Relaxed structures from a DFT study of cyclo[CH(SiI3)CHCHCHCH] adsorbed on Si-terminated PtSi(011) (axes b < a < c)

They can include metastable forms and reference structures, such as a clean host or a free molecule. Learned potentials proposed many of the starting structures, and made any amorphous part.

A slab (C5H5I3Pt48Si49), relaxed in rev-vdW-DF2 with the first 48 atoms held:
110
Lattice="13.2958 0 0 -5.9615 11.8844 0 0 0 27.5" pbc="T T F"
Si 6.135 1.099 6
Si 12.101 1.52 6
Si 1.321 4.07 6
Si 7.286 4.491 6
Si -3.494 7.041 6
Si 2.472 7.462 6
Si 4.988 10.012 6
Si -2.342 10.433 6
Pt 3.877 0.831 6.859
Pt 8.06 2.352 6.859
Pt -0.938 3.802 6.859
Pt 3.245 5.323 6.859
Pt 7.544 6.773 6.859
Pt -1.569 8.294 6.859
Pt 2.729 9.744 6.859
Pt 6.912 11.265 6.859
Pt 10.164 0.376 7.21
Pt 1.167 1.826 7.21
Pt 5.35 3.347 7.21
Pt 9.648 4.797 7.21
Pt 0.535 6.318 7.21
Pt 4.834 7.768 7.21
Pt -4.279 9.289 7.21
Pt 0.019 10.739 7.21
Si 7.906 0.108 8.069
Si 10.422 2.658 8.069
Si 3.091 3.079 8.069
Si 5.607 5.629 8.069
Si -1.723 6.051 8.069
Si 0.793 8.601 8.069
Si 6.758 9.022 8.069
Si -4.021 11.572 8.069
Si 4.608 0.151 9.099
Si 7.124 2.701 9.099
Si -0.206 3.122 9.099
Si 2.31 5.672 9.099
Si 8.275 6.093 9.099
Si -2.505 8.643 9.099
Si 3.461 9.065 9.099
Si 5.977 11.615 9.099
Pt 0.567 0.984 9.958
Pt 4.866 2.433 9.958
Pt 9.049 3.955 9.958
Pt 0.051 5.405 9.958
Pt 4.234 6.926 9.958
Pt 8.533 8.376 9.958
Pt -0.58 9.897 9.958
Pt 3.719 11.347 9.958
Pt 2.128 3.458 10.242
Pt 6.956 0.47 10.257
Pt 11.172 1.966 10.262
Pt 6.363 4.934 10.284
Pt -2.678 6.417 10.269
Pt 1.543 7.911 10.265
Pt 5.805 9.385 10.268
Pt -3.273 10.866 10.255
Si 2.871 1.296 11.028
Si 8.94 1.639 11.13
Si -1.978 4.272 11.121
Si 4.128 4.623 11.111
Si 6.511 7.243 11.13
Si -0.689 7.581 11.125
Si 1.698 10.212 11.118
Si 7.787 10.549 11.124
Si -0.471 1.22 12.293
Si 5.544 1.648 12.291
Si 8.031 4.197 12.3
Si 0.709 4.62 12.273
Si 3.237 7.18 12.283
Si 9.183 7.585 12.301
Si -1.587 10.11 12.28
Si 4.378 10.567 12.293
Pt 1.545 2.403 12.928
Pt 10.018 5.402 13.047
Pt 0.906 6.921 13.038
Pt 0.389 11.339 13.031
Pt 3.58 0.421 13.099
Pt 10.523 0.985 13.067
Pt 5.693 3.928 13.114
Pt 5.207 8.39 13.051
Pt -3.931 9.893 13.077
Pt 7.831 1.905 13.216
Pt -1.241 3.402 13.202
Pt 3.018 4.891 13.188
Pt 7.22 6.356 13.214
Pt -1.802 7.845 13.211
Pt 2.421 9.338 13.2
Pt 6.694 10.83 13.232
Si 1.33 0.199 14.117
Si 3.747 2.719 14.104
Si 9.773 3.155 14.183
Si -0.998 5.694 14.164
Si 4.939 6.127 14.172
Si 7.474 8.653 14.162
Si 0.145 9.079 14.177
Si 2.643 11.623 14.174
H 1.344 2.732 15.365
C 1.606 0.632 16.011
C 3.437 2.305 15.987
C 1.891 2.155 16.145
C 2.94 0.016 16.324
C 3.935 0.925 16.299
H 4.993 0.7 16.44
H -2.886 10.829 16.477
H 0.766 0.262 16.619
H 3.883 3.102 16.604
I 1.653 5.398 17.4
I -1.261 2.63 17.609
Si 1.181 2.989 17.682
I 2.138 2.146 19.78

A slab (C5H5I3Pt48Si49), relaxed in rev-vdW-DF2 with the first 48 atoms held:
110
Lattice="13.2958 0 0 -5.9615 11.8844 0 0 0 27.5" pbc="T T F"
Si 6.135 1.099 6
Si 12.101 1.52 6
Si 1.321 4.07 6
Si 7.286 4.491 6
Si -3.494 7.041 6
Si 2.472 7.462 6
Si 4.988 10.012 6
Si -2.342 10.433 6
Pt 3.877 0.831 6.859
Pt 8.06 2.352 6.859
Pt -0.938 3.802 6.859
Pt 3.245 5.323 6.859
Pt 7.544 6.773 6.859
Pt -1.569 8.294 6.859
Pt 2.729 9.744 6.859
Pt 6.912 11.265 6.859
Pt 10.164 0.376 7.21
Pt 1.167 1.826 7.21
Pt 5.35 3.347 7.21
Pt 9.648 4.797 7.21
Pt 0.535 6.318 7.21
Pt 4.834 7.768 7.21
Pt -4.279 9.289 7.21
Pt 0.019 10.739 7.21
Si 7.906 0.108 8.069
Si 10.422 2.658 8.069
Si 3.091 3.079 8.069
Si 5.607 5.629 8.069
Si -1.723 6.051 8.069
Si 0.793 8.601 8.069
Si 6.758 9.022 8.069
Si -4.021 11.572 8.069
Si 4.608 0.151 9.099
Si 7.124 2.701 9.099
Si -0.206 3.122 9.099
Si 2.31 5.672 9.099
Si 8.275 6.093 9.099
Si -2.505 8.643 9.099
Si 3.461 9.065 9.099
Si 5.977 11.615 9.099
Pt 0.567 0.984 9.958
Pt 4.866 2.433 9.958
Pt 9.049 3.955 9.958
Pt 0.051 5.405 9.958
Pt 4.234 6.926 9.958
Pt 8.533 8.376 9.958
Pt -0.58 9.897 9.958
Pt 3.719 11.347 9.958
Pt 1.563 7.91 10.242
Pt 6.945 0.472 10.284
Pt 11.174 1.969 10.268
Pt 2.136 3.44 10.262
Pt 6.363 4.94 10.269
Pt -2.689 6.403 10.256
Pt 5.806 9.383 10.265
Pt -3.273 10.885 10.257
Si -0.702 7.604 11.028
Si 2.845 1.298 11.13
Si 8.943 1.639 11.13
Si -1.97 4.263 11.124
Si 4.132 4.604 11.121
Si 6.512 7.24 11.125
Si 1.708 10.219 11.11
Si 7.793 10.553 11.118
Si -0.424 1.223 12.293
Si 5.539 1.631 12.3
Si 8.052 4.181 12.301
Si 0.729 4.582 12.292
Si 3.239 7.161 12.273
Si 9.176 7.571 12.28
Si -1.585 10.15 12.291
Si 4.394 10.569 12.282
Pt 0.883 6.915 12.925
Pt 5.725 3.949 13.047
Pt 5.208 8.369 13.038
Pt -3.908 9.887 13.031
Pt 10.553 0.988 13.051
Pt 1.552 2.419 13.067
Pt 10.033 5.378 13.079
Pt -1.8 7.845 13.1
Pt 0.386 11.306 13.114
Pt 3.581 0.425 13.216
Pt 7.833 1.875 13.215
Pt -1.227 3.411 13.231
Pt 3.024 4.872 13.202
Pt 7.248 6.363 13.211
Pt 2.446 9.346 13.187
Pt 6.689 10.807 13.2
Si -0.988 5.734 14.116
Si 0.179 9.024 14.105
Si 1.297 0.146 14.174
Si 3.827 2.722 14.184
Si 9.773 3.132 14.162
Si 4.965 6.117 14.164
Si 7.478 8.657 14.177
Si 2.69 11.618 14.172
H 1.274 6.881 15.36
C -0.719 6.172 16.01
C -0.045 8.558 15.988
C 0.515 7.109 16.142
C -1.866 7.087 16.33
C -1.5 8.385 16.306
H -2.884 6.727 16.487
H -2.175 9.229 16.451
H -0.671 5.254 16.617
H 0.47 9.314 16.604
I 3.52 8.353 17.395
I 2.363 4.504 17.594
Si 1.583 6.846 17.676
I 0.404 7.311 19.778

A slab (C5H5I3Pt48Si49), relaxed in rev-vdW-DF2 with the first 48 atoms held:
110
Lattice="13.2958 0 0 -5.9615 11.8844 0 0 0 27.5" pbc="T T F"
Si 6.135 1.099 6
Si 12.101 1.52 6
Si 1.321 4.07 6
Si 7.286 4.491 6
Si -3.494 7.041 6
Si 2.472 7.462 6
Si 4.988 10.012 6
Si -2.342 10.433 6
Pt 3.877 0.831 6.859
Pt 8.06 2.352 6.859
Pt -0.938 3.802 6.859
Pt 3.245 5.323 6.859
Pt 7.544 6.773 6.859
Pt -1.569 8.294 6.859
Pt 2.729 9.744 6.859
Pt 6.912 11.265 6.859
Pt 10.164 0.376 7.21
Pt 1.167 1.826 7.21
Pt 5.35 3.347 7.21
Pt 9.648 4.797 7.21
Pt 0.535 6.318 7.21
Pt 4.834 7.768 7.21
Pt -4.279 9.289 7.21
Pt 0.019 10.739 7.21
Si 7.906 0.108 8.069
Si 10.422 2.658 8.069
Si 3.091 3.079 8.069
Si 5.607 5.629 8.069
Si -1.723 6.051 8.069
Si 0.793 8.601 8.069
Si 6.758 9.022 8.069
Si -4.021 11.572 8.069
Si 4.608 0.151 9.099
Si 7.124 2.701 9.099
Si -0.206 3.122 9.099
Si 2.31 5.672 9.099
Si 8.275 6.093 9.099
Si -2.505 8.643 9.099
Si 3.461 9.065 9.099
Si 5.977 11.615 9.099
Pt 0.567 0.984 9.958
Pt 4.866 2.433 9.958
Pt 9.049 3.955 9.958
Pt 0.051 5.405 9.958
Pt 4.234 6.926 9.958
Pt 8.533 8.376 9.958
Pt -0.58 9.897 9.958
Pt 3.719 11.347 9.958
Pt 6.947 0.509 10.22
Pt 11.173 1.956 10.294
Pt 2.136 3.448 10.269
Pt 6.36 4.936 10.265
Pt -2.672 6.419 10.275
Pt 1.531 7.894 10.274
Pt 5.812 9.38 10.259
Pt -3.27 10.878 10.255
Si 1.725 10.219 10.99
Si 2.837 1.302 11.109
Si 8.947 1.642 11.135
Si -1.971 4.273 11.128
Si 4.133 4.601 11.128
Si 6.527 7.235 11.117
Si 7.791 10.553 11.124
Si -0.698 7.572 11.18
Si -0.492 1.213 12.302
Si 5.517 1.662 12.269
Si 8.074 4.195 12.301
Si 0.702 4.613 12.297
Si 3.237 7.099 12.262
Si 9.24 7.585 12.302
Si -1.612 10.13 12.301
Si 4.39 10.544 12.284
Pt 0.401 11.337 12.831
Pt 1.518 2.424 13.038
Pt 5.219 8.343 13.018
Pt 2.453 9.272 13.017
Pt -3.92 9.898 13.041
Pt 5.735 3.943 13.051
Pt 10.058 5.423 13.062
Pt 0.89 6.894 13.144
Pt 3.559 0.428 13.187
Pt 10.467 0.9 13.187
Pt 7.841 1.901 13.213
Pt -1.272 3.356 13.205
Pt 3.021 4.853 13.215
Pt 7.264 6.355 13.198
Pt 6.675 10.812 13.216
Pt -1.723 7.903 13.334
Si 1.279 0.183 14.148
Si 0.315 9.209 14.136
Si 2.476 11.512 14.126
Si 3.805 2.704 14.18
Si 9.753 3.147 14.192
Si -0.972 5.627 14.18
Si 4.979 6.096 14.161
Si 7.465 8.643 14.156
H -1.225 11.257 15.444
C 0.596 10.032 15.877
C 1.902 10.929 15.93
C -0.561 10.988 16.302
H 2.743 10.399 16.402
I -2.566 8.071 16.581
H 0.726 9.22 16.617
C 7.417 0.271 16.655
C 6.085 0.333 16.816
H 8.112 1.064 16.939
H 5.54 1.183 17.23
Si -1.78 10.235 17.533
I -3.711 11.763 17.729
I -0.723 9.837 19.714

A slab (C5H5I3Pt48Si49), relaxed in rev-vdW-DF2 with the first 48 atoms held:
110
Lattice="13.2958 0 0 -5.9615 11.8844 0 0 0 27.5" pbc="T T F"
Si 6.135 1.099 6
Si 12.101 1.52 6
Si 1.321 4.07 6
Si 7.286 4.491 6
Si -3.494 7.041 6
Si 2.472 7.462 6
Si 4.988 10.012 6
Si -2.342 10.433 6
Pt 3.877 0.831 6.859
Pt 8.06 2.352 6.859
Pt -0.938 3.802 6.859
Pt 3.245 5.323 6.859
Pt 7.544 6.773 6.859
Pt -1.569 8.294 6.859
Pt 2.729 9.744 6.859
Pt 6.912 11.265 6.859
Pt 10.164 0.376 7.21
Pt 1.167 1.826 7.21
Pt 5.35 3.347 7.21
Pt 9.648 4.797 7.21
Pt 0.535 6.318 7.21
Pt 4.834 7.768 7.21
Pt -4.279 9.289 7.21
Pt 0.019 10.739 7.21
Si 7.906 0.108 8.069
Si 10.422 2.658 8.069
Si 3.091 3.079 8.069
Si 5.607 5.629 8.069
Si -1.723 6.051 8.069
Si 0.793 8.601 8.069
Si 6.758 9.022 8.069
Si -4.021 11.572 8.069
Si 4.608 0.151 9.099
Si 7.124 2.701 9.099
Si -0.206 3.122 9.099
Si 2.31 5.672 9.099
Si 8.275 6.093 9.099
Si -2.505 8.643 9.099
Si 3.461 9.065 9.099
Si 5.977 11.615 9.099
Pt 0.567 0.984 9.958
Pt 4.866 2.433 9.958
Pt 9.049 3.955 9.958
Pt 0.051 5.405 9.958
Pt 4.234 6.926 9.958
Pt 8.533 8.376 9.958
Pt -0.58 9.897 9.958
Pt 3.719 11.347 9.958
Pt 11.208 1.98 10.217
Pt 6.941 0.457 10.268
Pt 2.137 3.439 10.267
Pt 6.355 4.942 10.26
Pt -2.688 6.409 10.293
Pt 1.545 7.915 10.277
Pt 5.801 9.378 10.263
Pt -3.267 10.882 10.267
Si 8.932 1.668 10.991
Si 2.84 1.296 11.125
Si -1.972 4.277 11.122
Si 4.121 4.617 11.116
Si 6.514 7.238 11.131
Si -0.687 7.582 11.128
Si 7.8 10.538 11.124
Si 1.69 10.206 11.161
Si -0.408 1.204 12.27
Si 5.476 1.615 12.268
Si 8.03 4.185 12.292
Si 0.716 4.619 12.285
Si 3.227 7.186 12.303
Si 9.22 7.53 12.316
Si -1.567 10.108 12.305
Si 4.392 10.505 12.305
Pt 10.531 0.955 12.81
Pt 7.777 1.881 13.031
Pt 1.538 2.424 13.047
Pt 5.695 3.939 13.024
Pt -3.895 9.866 13.041
Pt 0.926 6.934 13.064
Pt 5.215 8.351 13.075
Pt 0.389 11.305 13.127
Pt 3.569 0.407 13.208
Pt -1.243 3.386 13.191
Pt 3.009 4.869 13.197
Pt 9.982 5.295 13.178
Pt 7.244 6.352 13.216
Pt -1.797 7.794 13.217
Pt 6.701 10.794 13.204
Pt 2.449 9.392 13.294
Si 9.764 2.88 14.126
Si 2.715 11.797 14.134
Si 1.299 0.153 14.174
Si 3.793 2.711 14.174
Si -0.982 5.653 14.15
Si 4.955 6.082 14.167
Si 7.509 8.642 14.173
Si 0.138 9.064 14.184
H 11.921 2.354 15.614
C 9.212 0.557 15.919
C 9.723 2.057 15.905
C 11.204 1.985 16.393
H 8.302 0.452 16.537
C 4.408 11.668 16.456
H 9.086 2.659 16.573
H 4.368 10.586 16.596
C 11.457 0.539 16.674
H 12.429 0.166 16.999
I -2.517 5.394 17.387
Si 11.633 3.112 17.853
I 0.794 3.184 17.99
I 10.616 2.292 19.932
